Relaxed structures from a DFT study of Ti substituting for Al at the Σ3 (112)[1-10] symmetric tilt grain boundary in L12 Al3Sc

They can include metastable forms and reference structures, such as a clean host or a free molecule. Learned potentials proposed many of the starting structures, and made any amorphous part.

A periodic cell (Al179Sc60Ti, net moment 1.1 μB), relaxed in r2SCAN with the first 40 atoms held:
240
Lattice="11.5587 7.0782 0 -11.5587 7.0782 0 0 0 25.6101" pbc="T T T"
Sc 0 2.244 0.125
Sc 0 9.322 0.125
Al -7.167 4.613 0.354
Al -4.392 4.613 0.354
Al 4.392 4.613 0.354
Al 7.167 4.613 0.354
Al -1.486 4.699 0.416
Al 1.485 4.699 0.416
Al -1.486 11.777 0.416
Al 1.485 11.777 0.416
Sc -2.957 2.21 0.86
Sc 2.957 2.21 0.86
Al -5.78 9.195 0.866
Al 5.779 9.195 0.866
Sc -2.957 9.288 0.86
Sc 2.957 9.288 0.86
Al -10.169 7.025 1.826
Al -1.39 7.025 1.826
Al 1.39 7.025 1.826
Al 10.169 7.025 1.826
Al -7.186 6.944 1.862
Al -4.374 6.944 1.862
Al 4.373 6.943 1.862
Al 7.185 6.943 1.862
Al -5.78 4.835 23.697
Sc -2.883 4.805 23.654
Sc 2.883 4.805 23.654
Al 5.779 4.835 23.697
Sc -2.883 11.883 23.654
Sc 2.883 11.883 23.654
Al 0 4.733 23.753
Al 0 11.811 23.753
Al -9.997 7.127 24.718
Al -1.562 7.127 24.718
Al 1.562 7.127 24.718
Al 9.997 7.127 24.718
Al -7.208 7.172 24.718
Al -4.351 7.172 24.718
Al 4.351 7.172 24.718
Al 7.208 7.172 24.718
Al -2.899 4.581 2.746
Al 2.901 4.577 2.742
Al -2.899 11.657 2.742
Al 2.902 11.66 2.745
Sc -5.778 4.571 2.78
Sc 0 4.622 2.777
Sc 5.779 4.569 2.774
Sc 0.002 11.701 2.777
Al -1.421 2.227 3.405
Al 1.423 2.228 3.406
Al -1.423 9.305 3.405
Al 1.422 9.307 3.405
Al -7.221 9.287 3.467
Al -4.336 9.288 3.469
Al 4.336 9.289 3.466
Al 7.224 9.289 3.466
Al -0.002 6.992 4.349
Sc 2.882 6.978 4.349
Al 5.78 6.976 4.346
Sc 8.679 6.98 4.35
Al 0.004 14.071 4.349
Sc -8.672 6.98 4.362
Al -5.779 6.976 4.356
Sc -2.885 6.982 4.362
Al -7.223 4.631 5.231
Al -4.331 4.63 5.229
Al -1.444 4.637 5.221
Al 1.442 4.635 5.215
Al 4.334 4.627 5.218
Al 7.228 4.628 5.217
Al -1.44 11.715 5.216
Al 1.448 11.714 5.221
Al -2.879 2.271 5.98
Sc 0.004 2.272 5.973
Al 2.889 2.269 5.997
Sc -5.778 9.338 5.996
Al -2.887 9.347 5.997
Sc -0.003 9.35 5.972
Al 2.882 9.35 5.981
Sc 5.781 9.335 5.99
Al 4.325 6.978 6.842
Al 7.236 6.979 6.843
Al -10.118 6.984 6.865
Al -7.233 6.989 6.869
Al -4.324 6.99 6.869
Al -1.437 6.985 6.865
Al 1.438 6.987 6.861
Al 10.124 6.989 6.862
Al -5.778 4.614 7.746
Al -0.004 4.637 7.742
Sc 2.887 4.634 7.732
Al 5.781 4.622 7.742
Sc -2.883 11.713 7.734
Al 0.007 11.715 7.743
Sc -2.893 4.637 7.764
Sc 2.897 11.714 7.765
Al -1.432 2.266 8.475
Al 1.442 2.269 8.474
Al -7.197 9.349 8.531
Al -1.438 9.346 8.474
Al 1.434 9.346 8.476
Al 4.328 9.324 8.458
Al 7.234 9.325 8.459
Al -4.361 9.351 8.533
Sc -5.779 6.969 9.338
Sc 5.78 6.995 9.306
Al -8.649 6.983 9.396
Al -2.907 6.984 9.397
Sc -0.007 7.004 9.398
Al 2.903 6.965 9.373
Al 8.657 6.965 9.373
Sc 0.01 14.082 9.398
Al 1.481 4.718 10.333
Al -1.478 11.797 10.335
Al -1.493 4.706 10.365
Al 4.373 4.668 10.392
Al 7.188 4.669 10.392
Al 1.495 11.783 10.364
Al -7.202 4.686 10.492
Al -4.352 4.686 10.492
Sc -2.887 2.285 10.843
Sc 2.891 9.364 10.844
Sc 2.838 2.308 10.88
Al -0.017 2.362 10.943
Sc -2.836 9.387 10.881
Al 0.02 9.441 10.944
Al 5.781 9.351 10.883
Ti -5.777 9.4 11.046
Al -9.998 7.023 11.922
Al -7.2 7.022 11.918
Al -4.357 7.021 11.918
Al -1.557 7.022 11.923
Al 1.562 7.036 11.897
Al 4.351 6.981 11.883
Al 7.207 6.979 11.881
Al 9.997 7.035 11.897
Sc 0.015 4.821 12.912
Sc -0.011 11.899 12.914
Al -1.486 2.369 13.225
Al 1.439 2.353 13.25
Al -1.435 9.429 13.249
Al 1.492 9.448 13.226
Al 4.394 9.523 13.157
Al 7.169 9.522 13.158
Al -7.247 9.406 13.252
Al -4.31 9.404 13.252
Sc 2.975 4.817 13.621
Al 5.78 4.86 13.576
Sc -2.975 11.894 13.616
Sc -2.959 4.86 13.654
Al -5.778 4.952 13.677
Sc 2.962 11.938 13.653
Al -10.173 7.108 14.646
Al -1.381 7.108 14.646
Al 1.402 7.1 14.615
Al 10.159 7.101 14.615
Al 4.378 7.173 14.64
Al 7.185 7.173 14.641
Al -7.181 7.154 14.731
Al -4.375 7.153 14.732
Al -2.908 2.483 15.547
Al 2.909 9.559 15.547
Sc -0.021 2.427 15.606
Al 2.881 2.467 15.57
Sc -5.779 9.546 15.625
Al -2.88 9.545 15.569
Sc 0.022 9.505 15.607
Sc 5.78 9.564 15.577
Al -1.422 4.83 16.22
Al 1.425 4.826 16.196
Al -1.423 11.903 16.195
Al 1.425 11.909 16.219
Al -7.227 4.844 16.294
Al -4.33 4.845 16.293
Al 4.337 4.842 16.259
Al 7.223 4.843 16.257
Al 5.781 7.165 17.148
Al -0.01 0.065 17.16
Al 0.01 7.144 17.161
Sc -8.686 7.158 17.191
Al -5.778 7.166 17.198
Sc -2.871 7.16 17.19
Sc 2.892 7.161 17.151
Sc 8.668 7.163 17.151
Al -1.455 2.433 18.034
Al 1.435 2.429 18.042
Al -7.233 9.52 18.046
Al -4.327 9.519 18.047
Al -1.434 9.508 18.04
Al 1.455 9.51 18.034
Al 4.335 9.519 18.031
Al 7.222 9.519 18.033
Sc -5.779 4.816 18.819
Al -2.88 4.8 18.803
Sc 0.003 4.797 18.782
Al 2.883 4.805 18.789
Sc 5.78 4.819 18.794
Al -2.883 11.883 18.788
Sc -0.001 11.876 18.781
Al 2.88 11.879 18.803
Al -10.124 7.169 19.685
Al -7.234 7.183 19.679
Al -4.324 7.184 19.679
Al -1.434 7.171 19.684
Al 1.446 7.169 19.674
Al 4.329 7.184 19.66
Al 7.229 7.185 19.66
Al 10.114 7.171 19.674
Al -0.003 2.447 20.558
Sc -2.897 2.456 20.571
Sc 2.891 2.456 20.573
Sc -2.891 9.535 20.572
Al 0.003 9.525 20.558
Sc 2.896 9.534 20.57
Al -5.779 9.556 20.564
Al 5.779 9.551 20.559
Al -7.228 4.845 21.285
Al -4.329 4.846 21.283
Al -1.43 4.821 21.288
Al 1.433 4.824 21.284
Al 4.33 4.849 21.276
Al 7.229 4.849 21.274
Al -1.433 11.902 21.284
Al 1.43 11.9 21.288
Sc -5.779 7.201 22.146
Sc 5.78 7.201 22.14
Sc -0.002 0.09 22.214
Al -8.657 7.197 22.193
Al -2.901 7.197 22.192
Sc 0.002 7.168 22.214
Al 2.904 7.196 22.189
Al 8.655 7.196 22.189
Al -1.495 2.38 23.178
Al 1.492 2.381 23.179
Al -1.494 9.459 23.179
Al 1.494 9.459 23.178
Al -7.201 9.493 23.289
Al -4.36 9.494 23.288
Al 4.359 9.492 23.286
Al 7.198 9.493 23.287

A periodic cell (Al179Sc60Ti, net moment 1.9 μB), relaxed in r2SCAN with the first 40 atoms held:
240
Lattice="11.5587 7.0782 0 -11.5587 7.0782 0 0 0 25.6101" pbc="T T T"
Sc 0 2.244 0.125
Sc 0 9.322 0.125
Al -7.167 4.613 0.354
Al -4.392 4.613 0.354
Al 4.392 4.613 0.354
Al 7.167 4.613 0.354
Al -1.486 4.699 0.416
Al 1.485 4.699 0.416
Al -1.486 11.777 0.416
Al 1.485 11.777 0.416
Sc -2.957 2.21 0.86
Sc 2.957 2.21 0.86
Al -5.78 9.195 0.866
Al 5.779 9.195 0.866
Sc -2.957 9.288 0.86
Sc 2.957 9.288 0.86
Al -10.169 7.025 1.826
Al -1.39 7.025 1.826
Al 1.39 7.025 1.826
Al 10.169 7.025 1.826
Al -7.186 6.944 1.862
Al -4.374 6.944 1.862
Al 4.373 6.943 1.862
Al 7.185 6.943 1.862
Al -5.78 4.835 23.697
Sc -2.883 4.805 23.654
Sc 2.883 4.805 23.654
Al 5.779 4.835 23.697
Sc -2.883 11.883 23.654
Sc 2.883 11.883 23.654
Al 0 4.733 23.753
Al 0 11.811 23.753
Al -9.997 7.127 24.718
Al -1.562 7.127 24.718
Al 1.562 7.127 24.718
Al 9.997 7.127 24.718
Al -7.208 7.172 24.718
Al -4.351 7.172 24.718
Al 4.351 7.172 24.718
Al 7.208 7.172 24.718
Al -2.898 4.566 2.745
Al 2.902 4.567 2.745
Al -2.899 11.644 2.745
Al 2.902 11.644 2.744
Sc -5.777 4.558 2.776
Sc 0.001 4.611 2.778
Sc 5.78 4.558 2.776
Sc 0.001 11.689 2.777
Al -1.422 2.215 3.411
Al 1.424 2.216 3.412
Al -1.422 9.292 3.411
Al 1.424 9.294 3.41
Al -7.222 9.274 3.472
Al -4.334 9.274 3.473
Al 4.337 9.273 3.47
Al 7.225 9.274 3.472
Sc -8.673 6.958 4.357
Al -5.777 6.954 4.354
Sc -2.881 6.958 4.356
Al 0.002 6.975 4.351
Sc 2.885 6.958 4.356
Al 5.78 6.953 4.355
Sc 8.677 6.958 4.356
Al 0.002 14.054 4.35
Al -7.222 4.601 5.226
Al -4.329 4.6 5.226
Al -1.441 4.612 5.223
Al 1.448 4.612 5.223
Al 4.335 4.602 5.229
Al 7.228 4.601 5.227
Al -1.443 11.69 5.221
Al 1.447 11.69 5.219
Al -2.879 2.242 5.987
Sc 0.002 2.246 5.978
Al 2.884 2.246 5.987
Sc -5.777 9.304 6
Al -2.878 9.32 5.986
Sc 0.003 9.325 5.974
Al 2.884 9.323 5.984
Sc 5.78 9.304 5.996
Al -7.227 6.939 6.856
Al -4.323 6.939 6.856
Al 4.329 6.94 6.86
Al 7.233 6.94 6.858
Al -10.118 6.952 6.866
Al -1.435 6.953 6.868
Al 1.443 6.953 6.869
Al 10.123 6.952 6.865
Al -5.776 4.576 7.749
Al 0.004 4.604 7.75
Al 0.002 11.682 7.745
Sc -2.886 4.593 7.766
Sc 2.898 4.595 7.771
Al 5.782 4.577 7.75
Sc -2.892 11.672 7.765
Sc 2.896 11.672 7.757
Al -1.432 2.226 8.473
Al 1.434 2.231 8.48
Al -7.223 9.284 8.472
Al -4.322 9.281 8.469
Al -1.425 9.307 8.473
Al 1.437 9.307 8.474
Al 4.33 9.283 8.466
Al 7.227 9.283 8.466
Sc -5.772 6.933 9.329
Sc 5.781 6.934 9.336
Al -8.651 6.938 9.374
Al -2.896 6.936 9.385
Al 2.905 6.94 9.387
Al 8.658 6.936 9.383
Sc 0.004 6.966 9.406
Sc 0.001 14.043 9.396
Al -1.487 4.675 10.387
Al 1.503 4.682 10.391
Al -1.488 11.761 10.373
Al 1.496 11.762 10.369
Al -7.196 4.649 10.475
Al 4.367 4.648 10.508
Al 7.207 4.642 10.493
Al -4.352 4.65 10.475
Sc -2.894 2.254 10.837
Sc 2.889 2.252 10.84
Sc -2.87 9.334 10.838
Sc 2.885 9.343 10.844
Al -0.006 2.326 10.949
Al -5.769 9.296 10.897
Al 5.776 9.311 10.886
Al 0.006 9.411 10.943
Al -9.987 7.007 11.895
Al -7.201 6.968 11.901
Al -4.344 6.972 11.909
Al -1.551 7.014 11.919
Al 1.557 7.026 11.915
Al 4.356 6.994 11.909
Al 7.208 6.974 11.916
Al 10.004 7.021 11.906
Sc 0.008 11.913 12.935
Sc 0.013 4.818 12.956
Al -4.37 9.532 13.145
Al 1.445 2.336 13.199
Al -1.503 2.371 13.208
Al 1.485 9.449 13.22
Al -7.133 9.535 13.155
Al -1.473 9.451 13.216
Al 4.395 9.535 13.157
Al 7.163 9.546 13.154
Sc 2.97 4.899 13.605
Al 5.794 4.983 13.648
Sc -2.951 4.865 13.67
Al -5.78 4.974 13.668
Sc -2.949 11.942 13.666
Sc 2.958 11.925 13.651
Al -1.385 7.134 14.639
Al 1.388 7.132 14.642
Al 10.186 7.12 14.623
Al -10.142 7.153 14.644
Al -7.2 7.234 14.668
Al -4.374 7.208 14.661
Al 4.387 7.209 14.673
Al 7.195 7.222 14.668
Al -2.919 2.515 15.55
Ti 2.888 2.471 15.466
Al 2.899 9.588 15.549
Sc -0.053 2.464 15.58
Sc 0.002 9.54 15.587
Sc -5.732 9.604 15.575
Al -2.883 9.591 15.55
Sc 5.776 9.598 15.582
Al 1.457 4.83 16.215
Al -1.424 4.87 16.229
Al -1.425 11.934 16.219
Al 1.416 11.94 16.2
Al 4.301 4.846 16.264
Al -7.219 4.882 16.267
Al -4.334 4.879 16.278
Al 7.223 4.894 16.278
Al 0.002 0.101 17.152
Sc -8.678 7.169 17.185
Al -5.785 7.204 17.153
Sc -2.888 7.2 17.163
Al 0.004 7.167 17.152
Sc 2.887 7.208 17.173
Al 5.778 7.19 17.154
Sc 8.68 7.201 17.161
Al -1.444 2.467 18.039
Al 1.468 2.476 17.992
Al -1.443 9.542 18.029
Al 1.443 9.54 18.034
Al -7.261 9.564 17.99
Al -4.336 9.553 18.041
Al 4.334 9.553 18.037
Al 7.222 9.553 18.035
Al -2.885 4.832 18.795
Sc -0.002 4.831 18.791
Al 2.881 4.836 18.793
Sc -5.782 4.853 18.802
Sc 5.78 4.851 18.806
Al -2.88 11.908 18.793
Sc 0.003 11.909 18.78
Al 2.881 11.899 18.802
Al -10.125 7.207 19.678
Al -7.227 7.222 19.668
Al -4.324 7.208 19.669
Al -1.439 7.198 19.675
Al 1.438 7.198 19.679
Al 4.33 7.211 19.669
Al 7.23 7.211 19.665
Al 10.116 7.195 19.678
Al 0.003 2.466 20.548
Al -5.785 9.571 20.547
Sc -2.893 2.475 20.573
Sc 2.893 2.48 20.585
Al -0.001 9.543 20.557
Sc -2.896 9.553 20.573
Sc 2.893 9.553 20.574
Al 5.78 9.571 20.559
Al -1.434 4.841 21.286
Al 1.43 4.844 21.287
Al -7.229 4.866 21.278
Al -4.33 4.865 21.276
Al 4.332 4.867 21.279
Al 7.23 4.867 21.276
Al -1.431 11.918 21.284
Al 1.43 11.92 21.284
Sc -5.779 7.214 22.141
Sc 5.782 7.212 22.145
Sc 0 0.103 22.211
Al -8.656 7.206 22.194
Al -2.904 7.205 22.19
Sc -0.001 7.18 22.216
Al 2.903 7.208 22.194
Al 8.657 7.205 22.189
Al -1.494 2.385 23.18
Al 1.494 2.385 23.186
Al -1.495 9.463 23.18
Al 1.493 9.463 23.182
Al -7.2 9.496 23.297
Al -4.36 9.496 23.291
Al 4.359 9.496 23.291
Al 7.2 9.496 23.289

A periodic cell (Al179Sc60Ti, net moment 1.5 μB), relaxed in r2SCAN with the first 40 atoms held:
240
Lattice="11.5587 7.0782 0 -11.5587 7.0782 0 0 0 25.6101" pbc="T T T"
Sc 0 2.244 0.125
Sc 0 9.322 0.125
Al -7.167 4.613 0.354
Al -4.392 4.613 0.354
Al 4.392 4.613 0.354
Al 7.167 4.613 0.354
Al -1.486 4.699 0.416
Al 1.485 4.699 0.416
Al -1.486 11.777 0.416
Al 1.485 11.777 0.416
Sc -2.957 2.21 0.86
Sc 2.957 2.21 0.86
Al -5.78 9.195 0.866
Al 5.779 9.195 0.866
Sc -2.957 9.288 0.86
Sc 2.957 9.288 0.86
Al -10.169 7.025 1.826
Al -1.39 7.025 1.826
Al 1.39 7.025 1.826
Al 10.169 7.025 1.826
Al -7.186 6.944 1.862
Al -4.374 6.944 1.862
Al 4.373 6.943 1.862
Al 7.185 6.943 1.862
Al -5.78 4.835 23.697
Sc -2.883 4.805 23.654
Sc 2.883 4.805 23.654
Al 5.779 4.835 23.697
Sc -2.883 11.883 23.654
Sc 2.883 11.883 23.654
Al 0 4.733 23.753
Al 0 11.811 23.753
Al -9.997 7.127 24.718
Al -1.562 7.127 24.718
Al 1.562 7.127 24.718
Al 9.997 7.127 24.718
Al -7.208 7.172 24.718
Al -4.351 7.172 24.718
Al 4.351 7.172 24.718
Al 7.208 7.172 24.718
Al -2.9 4.572 2.746
Al 2.902 4.568 2.746
Al -2.901 11.648 2.747
Al 2.901 11.645 2.744
Sc -5.779 4.559 2.776
Sc -0.001 4.613 2.776
Sc 5.78 4.561 2.784
Sc 0.001 11.691 2.779
Al -1.425 2.216 3.411
Al 1.423 2.219 3.411
Al -1.423 9.295 3.411
Al 1.425 9.295 3.41
Al -7.224 9.276 3.471
Al -4.337 9.278 3.474
Al 4.338 9.273 3.471
Al 7.224 9.277 3.471
Al 0.002 6.978 4.349
Sc -8.676 6.96 4.354
Al -5.781 6.958 4.353
Sc -2.884 6.967 4.363
Sc 2.887 6.958 4.36
Al 5.782 6.96 4.356
Sc 8.676 6.963 4.361
Al -0.001 14.055 4.351
Al -7.222 4.605 5.226
Al -4.332 4.609 5.227
Al -1.444 4.619 5.222
Al 1.441 4.615 5.219
Al 4.336 4.601 5.234
Al 7.224 4.607 5.243
Al -1.444 11.695 5.227
Al 1.449 11.693 5.221
Sc -0.005 2.249 5.977
Al 2.88 2.247 5.983
Al -2.882 2.251 5.984
Sc -5.78 9.311 6.006
Al -2.884 9.329 6
Sc 0.005 9.329 5.973
Al 2.886 9.327 5.987
Sc 5.784 9.307 5.999
Al -7.232 6.945 6.855
Al 4.338 6.937 6.864
Al 7.236 6.949 6.867
Al -10.118 6.958 6.866
Al -4.328 6.956 6.863
Al -1.431 6.96 6.867
Al 1.443 6.959 6.867
Al 10.116 6.963 6.882
Al -5.777 4.58 7.75
Al 0 4.614 7.748
Sc 2.885 4.597 7.749
Sc -2.892 4.609 7.763
Al 5.794 4.567 7.846
Sc -2.884 11.681 7.763
Al 0.007 11.691 7.754
Sc 2.898 11.678 7.762
Al -1.43 2.239 8.477
Al 1.433 2.235 8.471
Al -7.243 9.283 8.465
Al -4.349 9.336 8.516
Al -1.418 9.314 8.47
Al 1.444 9.315 8.477
Al 4.334 9.292 8.463
Al 7.248 9.289 8.472
Sc -5.783 6.929 9.326
Sc 5.78 6.963 9.348
Al -8.655 6.944 9.379
Al 2.902 6.939 9.373
Al 8.645 6.915 9.429
Al -2.904 6.959 9.376
Sc 0.007 6.981 9.406
Sc 0.014 14.065 9.406
Al -1.482 11.759 10.34
Al 4.364 4.622 10.421
Al -1.486 4.706 10.37
Al 1.509 4.695 10.371
Al 1.504 11.762 10.37
Al -7.192 4.657 10.477
Al -4.351 4.669 10.488
Ti 7.193 4.65 10.672
Sc 2.864 2.256 10.847
Sc 2.908 9.329 10.847
Sc -2.865 2.296 10.852
Al 0.003 2.354 10.944
Al -5.799 9.304 10.869
Sc -2.861 9.34 10.851
Al 5.793 9.343 10.891
Al 0.023 9.424 10.948
Al 4.383 6.944 11.899
Al -9.992 7.024 11.917
Al -7.206 6.988 11.916
Al -4.342 6.989 11.912
Al -1.546 7.022 11.913
Al 1.573 7.02 11.915
Al 10.012 7.022 11.896
Al 7.246 7.058 11.951
Sc 0.01 4.829 12.926
Sc 0.009 11.902 12.915
Al -4.4 9.614 13.116
Al -1.475 2.38 13.224
Al 1.483 2.371 13.226
Al -1.465 9.449 13.226
Al -7.18 9.538 13.163
Al 1.508 9.451 13.22
Al 7.171 9.545 13.167
Al 4.405 9.555 13.161
Al 5.81 4.963 13.554
Sc -2.959 4.872 13.656
Sc 2.959 4.861 13.675
Al -5.782 4.982 13.662
Sc -2.938 11.96 13.698
Sc 2.957 11.951 13.675
Al -10.17 7.13 14.637
Al -1.376 7.13 14.624
Al 1.397 7.13 14.629
Al 10.176 7.138 14.629
Al -4.371 7.235 14.647
Al 4.395 7.21 14.644
Al -7.184 7.218 14.675
Al 7.198 7.224 14.694
Al -2.901 9.595 15.536
Al 2.906 9.592 15.55
Al -2.901 2.512 15.553
Sc 0 2.462 15.588
Al 2.901 2.507 15.554
Sc 0.008 9.546 15.583
Sc -5.78 9.604 15.573
Sc 5.779 9.606 15.587
Al -1.42 4.862 16.209
Al 1.421 4.861 16.215
Al -1.421 11.94 16.227
Al 1.427 11.939 16.223
Al -7.222 4.886 16.282
Al -4.337 4.89 16.269
Al 4.336 4.873 16.28
Al 7.226 4.883 16.273
Sc -2.886 7.201 17.145
Al 0.002 0.099 17.164
Sc -8.676 7.193 17.17
Al -5.781 7.204 17.16
Al 0.003 7.178 17.153
Sc 2.892 7.192 17.152
Al 5.786 7.202 17.16
Sc 8.681 7.198 17.173
Al -1.445 2.462 18.031
Al 1.446 2.461 18.032
Al -7.226 9.549 18.032
Al -1.444 9.539 18.025
Al 1.447 9.536 18.027
Al 4.335 9.548 18.033
Al -4.334 9.55 18.031
Al 7.226 9.553 18.037
Sc -5.779 4.847 18.804
Al -2.882 4.832 18.788
Sc -0.001 4.825 18.78
Al 2.882 4.828 18.788
Sc 5.781 4.844 18.802
Al -2.88 11.906 18.797
Sc 0.002 11.902 18.786
Al 2.882 11.908 18.796
Al -10.119 7.194 19.678
Al -7.229 7.209 19.667
Al -4.327 7.21 19.661
Al -1.44 7.195 19.67
Al 1.441 7.191 19.671
Al 4.327 7.206 19.664
Al 7.233 7.207 19.667
Al 10.12 7.195 19.679
Sc -2.893 2.474 20.572
Al 0 2.466 20.557
Sc 2.893 2.474 20.571
Al 0 9.54 20.552
Sc 2.893 9.549 20.568
Al -5.779 9.569 20.555
Sc -2.893 9.55 20.571
Al 5.78 9.57 20.557
Al -1.432 4.839 21.283
Al 1.432 4.839 21.283
Al -7.229 4.863 21.278
Al -4.328 4.864 21.275
Al 4.33 4.862 21.276
Al 7.231 4.861 21.276
Al -1.433 11.915 21.285
Al 1.431 11.915 21.285
Sc -5.778 7.211 22.142
Sc 5.78 7.21 22.139
Sc 0 0.1 22.213
Al -8.655 7.205 22.192
Al -2.902 7.205 22.188
Sc 0.001 7.177 22.21
Al 2.904 7.205 22.189
Al 8.656 7.205 22.191
Al -1.494 2.385 23.18
Al 1.494 2.384 23.182
Al -1.494 9.463 23.179
Al 1.495 9.461 23.18
Al -7.201 9.496 23.292
Al -4.359 9.496 23.288
Al 4.359 9.495 23.29
Al 7.198 9.496 23.288
